Relaxed structures from a DFT study of a Si dangling bond (backed by three C) near the interface of SiO2 on 4H-SiC(1-100)

They can include metastable forms and reference structures, such as a clean host or a free molecule. Learned potentials proposed many of the starting structures, and made any amorphous part.

A periodic cell (C80H3O69Si112, charge +1), relaxed in HSE06:
264
Lattice="12.3112 0 0 0 10.0772 0 -0.1149 0.7693 25.09" pbc="T T T"
Si 7.629 5.169 0.197
Si 4.532 5.281 0.183
C 7.77 7.074 0.209
C 4.613 7.194 0.166
H 3.041 10.029 0.187
Si 1.485 5.294 0.325
C 1.496 7.184 0.253
Si 10.753 5.146 0.366
C 10.747 7.038 0.379
Si 6.101 2.694 1.149
Si 3.032 2.788 1.13
C 9.156 4.543 1.143
C 6.079 4.579 1.064
Si 3.063 7.763 1.137
Si 6.171 7.772 1.061
Si 9.19 2.699 1.24
Si 12.3 2.65 1.17
C -0.005 4.537 1.188
C 3.04 4.68 1.196
Si 9.219 7.758 1.209
Si 12.286 7.761 1.192
C 3.049 9.631 1.211
C 12.24 9.639 1.21
C 6.173 9.656 1.175
C 9.197 9.655 1.197
Si 1.504 0.196 2.049
Si 4.598 0.205 2.029
C 1.535 2.089 2.041
C 4.555 2.104 2.014
Si 7.67 0.192 2.099
Si 10.728 0.188 2.106
C 7.638 2.088 2.08
C 10.748 2.082 2.084
Si 6.114 5.22 2.879
Si 9.184 5.214 2.922
C 3.058 7.141 2.929
C 6.153 7.119 2.863
Si 12.287 5.203 2.954
Si 3.049 5.254 2.954
C 9.212 7.11 2.961
C 12.289 7.103 2.954
Si 1.517 2.71 3.818
Si 4.574 2.713 3.799
Si 7.655 2.71 3.832
Si 10.746 2.707 3.838
C 1.515 4.599 3.849
C 4.589 4.603 3.812
C 7.647 4.597 3.809
C 10.731 4.594 3.824
Si 1.516 7.749 3.826
Si 7.668 7.738 3.814
Si 10.752 7.734 3.841
Si 4.608 7.755 3.784
C 1.503 9.637 3.831
C 4.599 9.643 3.813
C 7.672 9.626 3.857
C 10.74 9.623 3.865
Si 3.05 0.188 4.696
Si 6.128 0.191 4.706
Si 9.207 0.185 4.736
Si 12.283 0.188 4.723
C 3.047 2.083 4.704
C 6.115 2.083 4.695
C 9.204 2.082 4.723
C 12.285 2.084 4.716
Si 1.506 5.23 5.616
Si 4.59 5.231 5.581
Si 7.661 5.23 5.584
Si 10.738 5.228 5.595
C 1.512 7.124 5.614
C 4.599 7.127 5.577
C 7.67 7.121 5.596
C 10.748 7.118 5.617
Si 3.042 2.71 6.466
Si 6.126 2.709 6.453
Si 9.211 2.71 6.488
Si 12.275 2.711 6.48
C 3.053 4.6 6.497
C 6.121 4.596 6.466
C 9.205 4.599 6.485
C 12.268 4.6 6.501
Si -0.031 7.744 6.502
Si 3.059 7.744 6.477
Si 6.135 7.748 6.468
Si 9.209 7.746 6.489
C 3.046 9.634 6.482
C 6.133 9.636 6.484
C 9.215 9.634 6.511
C 12.28 9.633 6.504
C 4.588 2.082 7.326
Si 4.589 10.266 7.338
C 1.497 2.083 7.358
C 7.664 2.084 7.353
C 10.75 2.092 7.399
Si 1.504 10.267 7.365
Si 7.674 10.27 7.362
Si 10.751 10.271 7.396
Si 6.124 5.229 8.225
C 6.144 7.122 8.244
Si 3.051 5.227 8.275
Si 9.211 5.233 8.257
Si 12.258 5.23 8.277
C 3.06 7.122 8.271
C 9.211 7.126 8.272
C 12.271 7.122 8.293
Si 1.478 2.705 9.116
Si 4.593 2.716 9.066
Si 7.671 2.717 9.109
C 1.487 4.593 9.149
C 7.656 4.601 9.094
Si 1.51 7.739 9.15
Si 4.621 7.73 9.131
Si 7.675 7.747 9.146
C 4.596 9.62 9.117
C 7.686 9.635 9.146
Si 10.751 2.719 9.18
C 4.608 4.599 9.163
C 10.726 4.611 9.213
Si 10.729 7.752 9.185
C 1.493 9.629 9.158
C 10.756 9.642 9.181
C 3.051 2.053 9.906
Si 6.138 10.278 9.948
C 6.11 2.077 9.95
C 9.195 2.086 10.02
Si 3.048 10.242 9.958
Si 9.221 10.283 10.046
C -0.015 2.102 10.108
Si -0.029 10.276 10.088
Si 7.652 5.24 10.835
Si 1.472 5.237 10.912
C 1.517 7.129 10.934
C 4.664 7.115 10.922
C 7.677 7.14 10.936
Si 4.648 5.219 10.965
Si 10.715 5.263 11.016
C 10.706 7.157 10.997
Si 3.005 2.718 11.593
Si 6.098 2.703 11.69
C 3.033 4.59 11.735
Si 9.215 2.696 11.787
C 6.207 4.56 11.848
C 9.118 4.572 11.781
Si 3.11 7.668 11.767
Si -0.036 7.761 11.814
Si 6.17 7.783 11.828
C 3.065 9.555 11.804
C 6.14 9.675 11.762
C 9.215 9.704 11.838
Si -0.023 2.759 11.917
C -0.048 4.652 11.927
Si 9.169 7.825 11.876
C -0.019 9.627 11.89
Si 4.579 10.383 12.312
C 1.609 2.052 12.647
C 4.52 2.09 12.576
C 7.607 2.135 12.631
C 10.734 2.092 12.712
Si 1.551 10.23 12.706
Si 7.662 10.352 12.677
Si 10.759 10.298 12.798
O 8.693 4.952 13.132
O 3.291 6.916 13.223
O 12.239 7.1 13.311
Si 2.986 5.328 13.443
Si 7.156 4.46 13.516
O 6.364 7.53 13.458
O 8.951 7.58 13.504
Si 0.077 5.505 13.621
H 10.668 2.486 13.736
O 2.116 2.526 13.925
O 7.302 2.845 13.863
Si 3.744 2.769 14.13
O 1.565 5.242 14.181
O 1.779 9.717 14.22
O 7.576 9.739 14.18
O 4.004 4.383 14.296
Si 7.644 8.11 14.341
O 10.817 9.839 14.365
O 6.622 5.137 14.839
O 11.392 5.085 14.812
O 4.206 2.058 15.469
O 2.797 7.736 15.743
Si 1.77 8.997 15.675
O 7.642 7.84 15.927
O 0.239 8.536 15.937
Si 11.183 9.417 15.897
Si 11.349 4.675 16.381
Si 6.114 5.159 16.374
O 11.032 3.09 16.453
O 5.072 6.398 16.46
O 9.952 8.673 16.593
O 11.514 0.617 16.802
Si 3.989 7.518 16.841
O 2.297 10.092 16.753
Si 4.214 2.821 16.913
O 5.498 3.771 16.924
O 2.965 3.827 17.088
O 0.47 4.915 17.133
O 10.143 5.443 17.109
O 4.632 9.015 17.077
O 7.444 5.258 17.226
Si 8.505 8.356 17.246
Si 11.701 2.032 17.479
O 0.941 2.413 17.713
Si 3.607 10.136 17.722
Si 1.545 3.91 17.843
O 4.209 1.552 17.915
Si 8.802 5.524 18.011
O 7.783 9.64 17.97
O 3.257 7.108 18.225
O 8.669 7.134 18.327
O 11.038 2.146 18.934
O 8.865 4.363 19.151
O 3.211 9.594 19.191
O 1.824 4.321 19.375
Si 8.016 10.205 19.512
Si 3.342 8.016 19.569
O 9.585 9.787 19.638
O 7.886 1.787 19.792
O 4.82 7.766 20.153
Si 8.55 3.252 20.325
O 11.7 8.173 20.364
Si 11.279 2.172 20.538
O 2.086 7.63 20.473
O 7.006 9.316 20.471
Si 10.672 9.383 20.76
Si 1.214 4.343 20.874
O 0.198 3.095 21.013
O 0.409 5.747 21.048
O 11.527 0.656 21.053
O 9.903 2.806 21.095
Si 0.617 7.355 21.078
Si 6.108 8.07 21.077
O 6.932 6.683 21.257
O 7.78 4.187 21.442
O 2.436 4.151 21.953
O 9.682 8.977 21.963
Si 7.797 5.65 22.175
O 9.235 6.429 22.367
O 5.482 8.355 22.532
O 0.632 7.895 22.587
Si 9.375 7.892 23.084
O 2.936 8.979 23.139
Si 2.744 4.511 23.501
Si 4.475 8.937 23.625
O 7.313 5.47 23.726
Si 1.407 8.794 23.659
O 0.763 10.302 23.704
O 4.092 5.421 23.768
O 4.971 10.497 23.759
O 7.65 0.903 23.882
O 10.494 0.872 23.915
O 1.46 5.421 23.921
O 8.004 8.241 23.928
H 10.69 5.496 24.047
O 10.647 8.117 24.067
Si 11.983 1.038 24.582
Si 6.176 1.121 24.571
Si 9.072 1.21 24.62
O 2.86 3.267 24.578
O -0.09 2.654 24.786
O 5.963 2.727 24.765
O 9.084 2.829 24.833

A periodic cell (C80H3O69Si112, net moment 1 μB), relaxed in HSE06:
264
Lattice="12.3112 0 0 0 10.0772 0 -0.1149 0.7693 25.09" pbc="T T T"
Si 7.629 5.168 0.197
Si 4.532 5.28 0.184
C 7.77 7.073 0.209
C 4.613 7.193 0.165
H 3.042 10.029 0.187
Si 1.484 5.294 0.328
C 1.496 7.184 0.252
Si 10.753 5.146 0.368
C 10.747 7.037 0.379
Si 3.032 2.786 1.131
C 9.156 4.542 1.142
C 6.079 4.578 1.062
Si 3.063 7.762 1.141
Si 6.172 7.771 1.064
Si 12.3 2.649 1.172
Si 6.102 2.692 1.151
Si 9.19 2.697 1.241
C -0.006 4.536 1.187
C 3.04 4.679 1.195
Si 9.219 7.757 1.211
Si 12.286 7.76 1.195
C 3.049 9.63 1.21
C 12.24 9.639 1.209
C 6.174 9.655 1.175
C 9.197 9.653 1.196
Si 4.598 0.204 2.032
C 1.535 2.088 2.04
C 4.555 2.103 2.012
Si 1.505 0.195 2.053
Si 7.67 0.19 2.102
Si 10.728 0.187 2.108
C 7.638 2.086 2.078
C 10.748 2.081 2.083
Si 6.114 5.218 2.882
Si 9.184 5.213 2.925
C 3.059 7.139 2.927
C 6.154 7.117 2.861
Si 12.287 5.201 2.957
Si 3.05 5.252 2.957
C 9.212 7.108 2.959
C 12.29 7.102 2.952
Si 1.517 2.707 3.821
Si 4.574 2.711 3.803
Si 7.655 2.707 3.836
Si 10.746 2.704 3.841
C 1.516 4.597 3.848
C 4.589 4.601 3.811
C 7.647 4.595 3.808
C 10.731 4.592 3.822
Si 1.517 7.748 3.831
Si 7.668 7.736 3.818
Si 10.752 7.732 3.844
Si 4.608 7.753 3.789
C 1.504 9.636 3.829
C 4.599 9.642 3.811
C 7.672 9.624 3.855
C 10.74 9.621 3.862
Si 3.051 0.185 4.703
Si 6.127 0.188 4.712
Si 9.207 0.183 4.738
Si 12.284 0.185 4.726
C 3.048 2.081 4.702
C 6.115 2.081 4.694
C 9.204 2.08 4.72
C 12.285 2.083 4.713
Si 1.507 5.227 5.62
Si 4.59 5.228 5.586
Si 7.66 5.227 5.589
Si 10.738 5.226 5.599
C 1.513 7.121 5.612
C 4.6 7.125 5.575
C 7.669 7.119 5.594
C 10.748 7.116 5.614
Si 3.043 2.706 6.471
Si 6.125 2.705 6.459
Si 9.21 2.707 6.492
Si 12.277 2.708 6.484
C 3.054 4.597 6.496
C 6.121 4.593 6.465
C 9.205 4.596 6.482
C 12.269 4.597 6.498
Si -0.03 7.743 6.504
Si 3.06 7.743 6.484
Si 6.134 7.746 6.475
Si 9.209 7.744 6.492
C -0.03 9.631 6.498
C 3.048 9.632 6.48
C 6.132 9.633 6.482
C 9.215 9.632 6.505
C 4.589 2.079 7.325
C 1.497 2.08 7.355
C 7.664 2.081 7.35
C 10.751 2.089 7.395
Si 1.507 10.263 7.373
Si 4.589 10.261 7.353
Si 7.673 10.265 7.369
Si 10.752 10.267 7.396
Si 6.122 5.226 8.232
C 6.144 7.118 8.243
Si 3.053 5.224 8.281
Si 9.209 5.23 8.26
Si 12.26 5.227 8.28
C -0.039 7.119 8.288
C 3.061 7.118 8.269
C 9.21 7.122 8.267
Si 1.486 2.698 9.122
Si 4.593 2.706 9.075
Si 7.664 2.709 9.116
C 1.487 4.588 9.146
C 7.656 4.596 9.092
Si 4.622 7.733 9.14
Si 7.674 7.75 9.148
C 1.5 9.63 9.15
C 4.596 9.616 9.118
C 7.682 9.635 9.139
Si 10.752 2.714 9.182
C 4.607 4.595 9.164
C 10.726 4.606 9.208
Si 1.512 7.744 9.15
Si 10.73 7.749 9.182
C 10.757 9.639 9.174
C 3.051 2.046 9.904
C 6.11 2.071 9.948
C 9.195 2.081 10.014
Si 3.06 10.228 10.001
Si 6.128 10.267 9.984
Si 9.216 10.276 10.041
C -0.015 2.098 10.103
Si -0.023 10.271 10.082
Si 7.648 5.237 10.836
Si 1.478 5.236 10.912
C 1.515 7.126 10.927
C 4.665 7.115 10.925
C 7.679 7.136 10.931
Si 4.647 5.221 10.973
Si 10.714 5.258 11.014
C 10.708 7.152 10.989
Si 3.033 2.703 11.597
Si 6.069 2.68 11.697
C 3.03 4.589 11.732
C 6.145 9.678 11.749
Si 9.209 2.687 11.784
C 6.207 4.552 11.844
C 9.117 4.566 11.776
Si 3.108 7.693 11.767
Si -0.033 7.762 11.804
Si 6.174 7.806 11.826
C 3.066 9.564 11.781
C 9.221 9.699 11.831
Si -0.014 2.752 11.917
C -0.049 4.648 11.922
Si 9.171 7.823 11.867
C -0.019 9.626 11.88
C 1.615 2.051 12.643
C 4.516 2.103 12.572
C 7.602 2.124 12.623
Si 4.589 10.292 12.616
C 10.734 2.088 12.705
Si 1.57 10.222 12.683
Si 7.649 10.337 12.661
Si 10.761 10.294 12.785
O 8.693 4.944 13.128
O 3.277 6.922 13.219
O 12.232 7.1 13.303
Si 2.983 5.333 13.437
Si 7.153 4.448 13.504
O 6.381 7.511 13.455
O 8.965 7.572 13.497
Si 0.077 5.506 13.609
H 10.666 2.479 13.729
O 2.122 2.525 13.923
O 7.312 2.837 13.86
Si 3.76 2.778 14.11
O 1.559 5.247 14.18
O 1.738 9.717 14.213
O 7.606 9.733 14.176
O 3.994 4.402 14.31
Si 7.653 8.108 14.326
O 10.822 9.836 14.36
O 6.629 5.121 14.838
O 11.39 5.092 14.808
O 4.197 2.084 15.474
O 2.796 7.744 15.742
Si 1.769 9.005 15.659
O 7.656 7.836 15.919
Si 11.189 9.421 15.887
O 0.242 8.538 15.953
Si 11.347 4.685 16.372
Si 6.111 5.163 16.364
O 11.029 3.101 16.456
O 5.08 6.411 16.454
O 9.96 8.684 16.601
O 2.296 10.1 16.743
O 11.515 0.626 16.794
Si 3.993 7.529 16.827
Si 4.207 2.838 16.908
O 5.492 3.788 16.944
O 2.963 3.849 17.102
O 0.462 4.927 17.137
O 10.141 5.451 17.105
O 4.635 9.025 17.082
O 7.438 5.267 17.227
Si 8.509 8.359 17.232
Si 11.702 2.039 17.471
O 0.939 2.425 17.716
Si 3.605 10.15 17.708
Si 1.54 3.923 17.841
O 4.199 1.567 17.916
Si 8.799 5.534 18.002
O 7.784 9.642 17.966
O 3.265 7.113 18.217
O 8.67 7.142 18.325
O 11.04 2.146 18.931
O 8.865 4.371 19.147
O 3.206 9.604 19.18
O 1.813 4.331 19.378
Si 8.013 10.209 19.503
Si 3.34 8.027 19.553
O 9.582 9.797 19.642
O 7.882 1.792 19.785
O 4.813 7.778 20.155
Si 8.547 3.259 20.314
O 11.698 8.181 20.365
Si 11.276 2.178 20.532
O 2.083 7.637 20.461
O 7.004 9.322 20.469
Si 10.669 9.39 20.761
Si 1.208 4.351 20.875
O 0.19 3.104 21.016
O 11.524 0.663 21.056
O 9.898 2.811 21.088
O 0.406 5.756 21.053
Si 0.619 7.364 21.073
Si 6.104 8.077 21.073
O 6.928 6.688 21.255
O 7.777 4.192 21.436
O 2.43 4.154 21.954
O 9.682 8.979 21.964
Si 7.795 5.654 22.17
O 9.233 6.433 22.361
O 5.484 8.359 22.532
O 0.637 7.903 22.583
Si 9.375 7.893 23.083
O 2.938 8.982 23.14
Si 2.741 4.513 23.502
Si 4.477 8.938 23.628
O 7.314 5.473 23.722
Si 1.409 8.797 23.661
O 0.764 10.304 23.704
O 4.09 5.423 23.766
O 4.972 10.499 23.758
O 7.651 0.902 23.882
O 10.495 0.871 23.915
O 1.458 5.424 23.921
O 8.004 8.24 23.927
H 10.689 5.499 24.048
O 10.648 8.114 24.065
Si 11.983 1.038 24.584
Si 6.177 1.12 24.574
Si 9.072 1.209 24.623
O 2.859 3.268 24.576
O -0.091 2.654 24.785
O 5.964 2.727 24.764
O 9.084 2.828 24.832

A periodic cell (C80H3O69Si112, charge -1), relaxed in HSE06:
264
Lattice="12.3112 0 0 0 10.0772 0 -0.1149 0.7693 25.09" pbc="T T T"
Si 7.628 5.167 0.196
Si 4.532 5.279 0.185
C 7.77 7.072 0.209
C 4.614 7.193 0.164
H 3.043 10.028 0.186
Si 1.484 5.295 0.33
C 1.496 7.185 0.251
Si 10.753 5.145 0.37
C 10.748 7.037 0.378
Si 3.032 2.785 1.133
C 9.155 4.541 1.139
C 6.079 4.577 1.059
Si 3.064 7.762 1.143
Si 6.172 7.77 1.067
Si 12.3 2.648 1.173
Si 6.102 2.691 1.152
Si 9.19 2.696 1.242
C -0.006 4.535 1.187
C 3.04 4.679 1.194
Si 9.22 7.756 1.213
Si 12.286 7.76 1.196
C 3.05 9.63 1.208
C 12.241 9.638 1.208
C 6.174 9.654 1.174
C 9.197 9.652 1.195
Si 4.598 0.203 2.035
C 1.535 2.087 2.038
C 4.555 2.102 2.011
Si 1.506 0.194 2.055
Si 7.67 0.189 2.105
Si 10.729 0.186 2.11
C 7.638 2.085 2.077
C 10.748 2.08 2.081
Si 6.114 5.217 2.884
Si 9.183 5.211 2.927
C 3.059 7.138 2.926
C 6.154 7.116 2.86
Si 12.287 5.2 2.96
Si 3.05 5.251 2.959
C 9.212 7.107 2.957
C 12.291 7.101 2.95
Si 1.518 2.706 3.824
Si 4.575 2.709 3.806
Si 7.655 2.705 3.838
Si 10.746 2.703 3.843
C 1.516 4.596 3.846
C 4.59 4.6 3.809
C 7.647 4.593 3.806
C 10.731 4.59 3.82
Si 1.518 7.746 3.834
Si 7.668 7.734 3.822
Si 10.752 7.731 3.846
Si 4.609 7.752 3.793
C 1.505 9.634 3.827
C 4.6 9.64 3.809
C 7.672 9.622 3.853
C 10.74 9.62 3.857
Si 3.053 0.183 4.708
Si 6.127 0.185 4.717
Si 9.208 0.18 4.74
Si 12.284 0.183 4.728
C 3.048 2.079 4.701
C 6.115 2.079 4.692
C 9.204 2.078 4.717
C 12.286 2.081 4.71
Si 1.508 5.225 5.624
Si 4.59 5.226 5.591
Si 7.66 5.224 5.593
Si 10.738 5.224 5.602
C 1.515 7.119 5.609
C 4.601 7.122 5.573
C 7.669 7.116 5.591
C 10.748 7.114 5.61
Si 3.045 2.702 6.477
Si 6.124 2.701 6.465
Si 9.21 2.703 6.495
Si 12.278 2.705 6.487
C 3.054 4.594 6.494
C 6.121 4.59 6.464
C 9.205 4.593 6.479
C 12.269 4.594 6.495
Si -0.029 7.741 6.507
Si 3.062 7.741 6.49
Si 6.134 7.744 6.481
Si 9.209 7.742 6.494
C -0.029 9.629 6.492
C 3.05 9.629 6.478
C 6.132 9.631 6.48
C 9.215 9.63 6.499
C 4.589 2.075 7.324
C 7.665 2.078 7.348
C 1.497 2.078 7.352
C 10.751 2.086 7.39
Si 1.508 10.259 7.377
Si 4.59 10.257 7.366
Si 7.672 10.26 7.374
Si 10.752 10.263 7.395
Si 6.12 5.222 8.238
C 6.144 7.113 8.242
Si 3.055 5.221 8.287
Si 9.207 5.226 8.264
Si 12.262 5.224 8.283
C -0.037 7.116 8.282
C 3.063 7.114 8.268
C 9.211 7.118 8.262
Si 1.491 2.692 9.128
Si 4.593 2.698 9.086
Si 7.66 2.702 9.123
C 1.488 4.584 9.142
C 7.656 4.591 9.089
C 1.503 9.629 9.141
C 4.598 9.611 9.119
C 7.681 9.632 9.131
Si 10.753 2.709 9.184
C 4.608 4.59 9.164
C 10.727 4.601 9.204
Si 1.515 7.746 9.153
Si 4.623 7.732 9.151
Si 10.731 7.746 9.18
Si 7.675 7.75 9.151
C 10.757 9.635 9.166
C 3.051 2.039 9.9
C 6.111 2.064 9.947
C 9.197 2.076 10.008
Si 3.069 10.219 10.032
Si 6.123 10.258 10.013
Si 9.214 10.269 10.039
C -0.014 2.094 10.097
Si -0.018 10.265 10.076
Si 7.645 5.234 10.839
Si 1.481 5.235 10.912
C 1.514 7.122 10.92
C 4.667 7.111 10.93
C 7.682 7.131 10.925
Si 4.647 5.217 10.983
Si 10.714 5.253 11.013
C 10.711 7.147 10.98
Si 3.057 2.689 11.601
Si 6.045 2.657 11.704
C 3.025 4.586 11.728
Si 9.204 2.678 11.783
C 6.21 4.544 11.839
C 9.118 4.559 11.772
Si 3.109 7.712 11.772
Si -0.029 7.763 11.794
Si 6.177 7.823 11.829
C 3.068 9.564 11.775
C 6.147 9.676 11.75
C 9.226 9.695 11.824
Si -0.005 2.745 11.917
C -0.051 4.643 11.916
Si 9.174 7.821 11.859
C -0.021 9.624 11.868
C 1.621 2.046 12.637
C 4.515 2.105 12.566
C 7.6 2.115 12.618
C 10.737 2.083 12.699
Si 1.585 10.215 12.664
Si 7.635 10.324 12.651
Si 10.764 10.287 12.775
Si 4.593 10.205 12.882
O 8.693 4.935 13.126
O 3.261 6.916 13.216
O 12.229 7.098 13.294
Si 2.978 5.327 13.431
O 6.412 7.482 13.449
Si 7.149 4.436 13.494
O 8.988 7.561 13.49
Si 0.076 5.505 13.598
H 10.667 2.472 13.723
O 2.127 2.515 13.921
O 7.32 2.829 13.858
Si 3.775 2.769 14.094
O 1.551 5.24 14.178
O 1.665 9.713 14.204
O 7.649 9.724 14.172
O 3.984 4.406 14.317
Si 7.67 8.102 14.311
O 10.828 9.83 14.356
O 6.632 5.102 14.84
O 11.386 5.1 14.803
O 4.193 2.115 15.487
Si 1.767 9.015 15.642
O 2.792 7.754 15.741
O 7.675 7.828 15.911
Si 11.198 9.425 15.88
O 0.245 8.539 15.98
Si 11.344 4.698 16.364
Si 6.108 5.17 16.357
O 5.089 6.429 16.446
O 11.023 3.115 16.46
O 9.97 8.698 16.613
O 2.296 10.114 16.726
O 11.515 0.639 16.785
Si 3.999 7.546 16.81
Si 4.201 2.861 16.909
O 5.486 3.811 16.974
O 2.961 3.878 17.119
O 0.453 4.942 17.142
O 10.139 5.463 17.102
O 4.637 9.037 17.092
O 7.434 5.279 17.229
Si 8.513 8.364 17.22
Si 11.703 2.048 17.462
O 0.937 2.44 17.717
Si 3.601 10.168 17.691
Si 1.535 3.941 17.839
O 4.185 1.588 17.922
Si 8.795 5.546 17.994
O 7.785 9.645 17.962
O 3.275 7.119 18.207
O 8.672 7.153 18.327
O 11.042 2.148 18.928
O 8.864 4.381 19.143
O 3.193 9.617 19.167
O 1.798 4.343 19.382
Si 3.336 8.042 19.534
Si 8.008 10.215 19.494
O 9.578 9.809 19.647
O 7.876 1.8 19.778
O 4.803 7.796 20.158
Si 8.542 3.267 20.303
O 2.079 7.645 20.446
O 11.695 8.191 20.366
Si 11.271 2.184 20.527
O 7.002 9.33 20.468
Si 10.666 9.398 20.76
Si 1.199 4.359 20.876
O 0.18 3.113 21.022
O 11.52 0.671 21.059
O 9.892 2.816 21.081
O 0.401 5.766 21.061
Si 0.621 7.373 21.067
Si 6.098 8.086 21.068
O 6.922 6.695 21.251
O 7.771 4.199 21.43
O 2.424 4.157 21.955
O 9.682 8.984 21.965
Si 7.789 5.661 22.165
O 9.229 6.437 22.354
O 5.488 8.364 22.533
O 0.642 7.911 22.578
Si 9.374 7.895 23.082
O 2.941 8.986 23.14
Si 2.737 4.516 23.503
Si 4.479 8.939 23.63
O 7.313 5.477 23.718
Si 1.412 8.799 23.662
O 0.765 10.307 23.704
O 4.088 5.424 23.765
O 4.973 10.501 23.758
O 7.651 0.902 23.882
O 10.495 0.871 23.916
O 1.456 5.427 23.921
O 8.005 8.24 23.926
H 10.689 5.502 24.047
O 10.648 8.111 24.063
Si 11.984 1.038 24.586
Si 6.178 1.12 24.576
Si 9.073 1.208 24.625
O 2.858 3.27 24.574
O -0.091 2.655 24.783
O 5.965 2.727 24.763
O 9.084 2.827 24.831
